Relaxed structures: I41md TaAs(001) on Fm-3m LaSe(100)

8 cells of TaAs(001) on 5 of LaSe(100), with [110] along [01-3]; the film is strained by −1.1% and −1.1% in the plane and +1.1% along its normal. The learned potential PET-MAD placed the film on the substrate, for up to three pairs of terminations. DFT then relaxed up to 6 Å on each side of the interface, with the rest of the substrate held and the rest of the film rigid, and the same atoms of each slab alone.

The interface (32 As, 20 La, 20 Se and 32 Ta atoms), relaxed in r2SCAN+rVV10:
104
Lattice="4.3016 8.6033 0 -8.6033 4.3016 0 0 0 34.56" pbc="T T F"
Se -0.001 0.008 6.541
Se -4.303 4.31 6.541
Se -0.001 4.31 6.541
Se -4.303 8.611 6.541
Se -0.001 8.611 6.541
La -2.153 2.159 6.834
La -6.455 6.461 6.834
La -2.153 6.461 6.834
La 2.149 6.461 6.834
La -2.153 10.762 6.834
La -0.001 0.003 9.691
Se -2.152 2.154 9.736
La -4.303 4.304 9.691
La -0.001 4.304 9.691
Se -6.454 6.455 9.736
Se -2.152 6.455 9.736
Se 2.15 6.455 9.736
La -4.303 8.606 9.691
La -0.001 8.606 9.691
Se -2.152 10.757 9.736
La -2.144 6.449 12.647
Se -4.319 4.296 12.698
Se 0.008 4.272 12.706
Se -4.297 8.626 12.704
Se 0.029 8.603 12.702
La -2.161 2.155 12.8
La 2.148 6.439 12.786
La -6.436 6.459 12.787
La -2.129 10.744 12.801
Se -8.598 4.299 12.868
Se -2.132 6.439 15.525
La -4.14 4.353 15.709
La -0.043 4.402 15.737
La -4.217 8.483 15.73
La -0.134 8.535 15.719
Se -2.205 2.14 15.978
La -8.587 4.294 16.015
Se 2.14 6.39 15.971
Se -6.402 6.501 15.978
Se -2.075 10.748 15.959
Ta -2.123 6.439 18.117
Ta -4.269 2.137 18.189
Ta -6.426 8.588 18.236
Ta -1.147 3.108 18.335
Ta -5.452 5.438 18.331
Ta 1.207 7.437 18.331
Ta -3.098 9.767 18.328
Ta -8.574 4.287 18.596
As -3.26 4.33 19.084
As -0.031 5.302 19.085
As -4.215 7.575 19.085
As -0.984 8.549 19.081
As 1.05 2.207 19.236
As -6.328 3.264 19.238
As 2.086 9.609 19.242
As -5.294 10.668 19.233
Ta -2.673 2.7 21.14
Ta -3.757 5.905 21.09
Ta -0.487 6.971 21.09
Ta -1.57 10.176 21.139
Ta 0.551 3.78 21.155
Ta -6.969 4.832 21.182
Ta 2.726 8.041 21.182
Ta -4.795 9.095 21.154
As -0.526 1.622 22.145
As -4.807 3.752 22.134
As -1.604 4.857 22.112
As 1.643 5.898 22.132
As -5.887 6.977 22.132
As -2.64 8.02 22.111
As 0.564 9.124 22.134
As -3.717 11.252 22.144
Ta -2.122 1.06 24.086
Ta -6.423 3.211 24.086
Ta -3.197 4.286 24.086
Ta 0.029 5.362 24.086
Ta -7.499 6.437 24.086
Ta -4.272 7.513 24.086
Ta -1.046 8.588 24.086
Ta -5.348 10.739 24.086
As -4.273 2.135 25.085
As -1.046 3.211 25.085
As -8.574 4.286 25.085
As -5.348 5.362 25.085
As -2.122 6.437 25.085
As 1.105 7.512 25.085
As -6.423 8.588 25.085
As -3.197 9.663 25.085
Ta -0.508 1.596 27.097
Ta -4.81 3.747 27.097
Ta -1.584 4.822 27.097
Ta 1.643 5.898 27.097
Ta -5.885 6.973 27.097
Ta -2.659 8.048 27.097
Ta 0.567 9.124 27.097
Ta -3.734 11.275 27.097
As -2.661 2.671 28.067
As 0.565 3.746 28.067
As -6.963 4.821 28.067
As -3.737 5.897 28.067
As -0.511 6.972 28.067
As 2.716 8.048 28.067
As -4.812 9.123 28.067
As -1.586 10.198 28.067

The strained slab of I41md TaAs(001) alone (32 As and 32 Ta atoms), relaxed in r2SCAN+rVV10:
64
Lattice="4.3016 8.6033 0 -8.6033 4.3016 0 0 0 23.04" pbc="T T F"
Ta 0.002 0.067 6.562
Ta -4.296 2.217 6.566
Ta -1.007 3.118 6.561
Ta 2.156 4.368 6.566
Ta -5.306 5.272 6.566
Ta -2.15 6.52 6.562
Ta 1.146 7.422 6.566
Ta -3.158 9.57 6.561
As -3.123 4.301 7.408
As -0.03 5.337 7.405
As -7.426 6.452 7.407
As -4.33 7.489 7.411
As -0.974 8.602 7.408
As 2.122 9.639 7.411
As -5.273 10.754 7.408
As -2.181 11.79 7.405
Ta -2.652 2.669 9.385
Ta 0.574 3.744 9.383
Ta -6.953 4.819 9.383
Ta -3.727 5.895 9.384
Ta -0.501 6.97 9.383
Ta 2.725 8.045 9.384
Ta -4.803 9.122 9.386
Ta -1.577 10.197 9.383
As -0.501 1.593 10.368
As -4.803 3.744 10.368
As -1.576 4.819 10.376
As 1.649 5.895 10.368
As -5.878 6.97 10.377
As -2.651 8.046 10.368
As 0.574 9.121 10.376
As -3.727 11.272 10.376
Ta -3.189 4.281 12.321
Ta 0.037 5.357 12.321
Ta -7.491 6.432 12.321
Ta -4.265 7.508 12.321
Ta -1.039 8.583 12.321
Ta 2.188 9.658 12.321
Ta -5.34 10.734 12.321
Ta -2.114 11.809 12.321
As -1.039 3.206 13.32
As -5.34 5.357 13.32
As -2.114 6.432 13.32
As 1.112 7.507 13.32
As -6.416 8.583 13.32
As -3.19 9.658 13.32
As 0.037 10.734 13.32
As -4.265 12.884 13.32
Ta -0.501 1.591 15.332
Ta -4.802 3.742 15.332
Ta -1.576 4.817 15.332
Ta 1.65 5.893 15.332
Ta -5.878 6.968 15.332
Ta -2.651 8.043 15.332
Ta 0.575 9.119 15.332
Ta -3.727 11.27 15.332
As -2.654 2.666 16.302
As 0.572 3.741 16.302
As -6.955 4.816 16.302
As -3.729 5.892 16.302
As -0.503 6.967 16.302
As 2.723 8.043 16.302
As -4.805 9.118 16.302
As -1.578 10.193 16.302
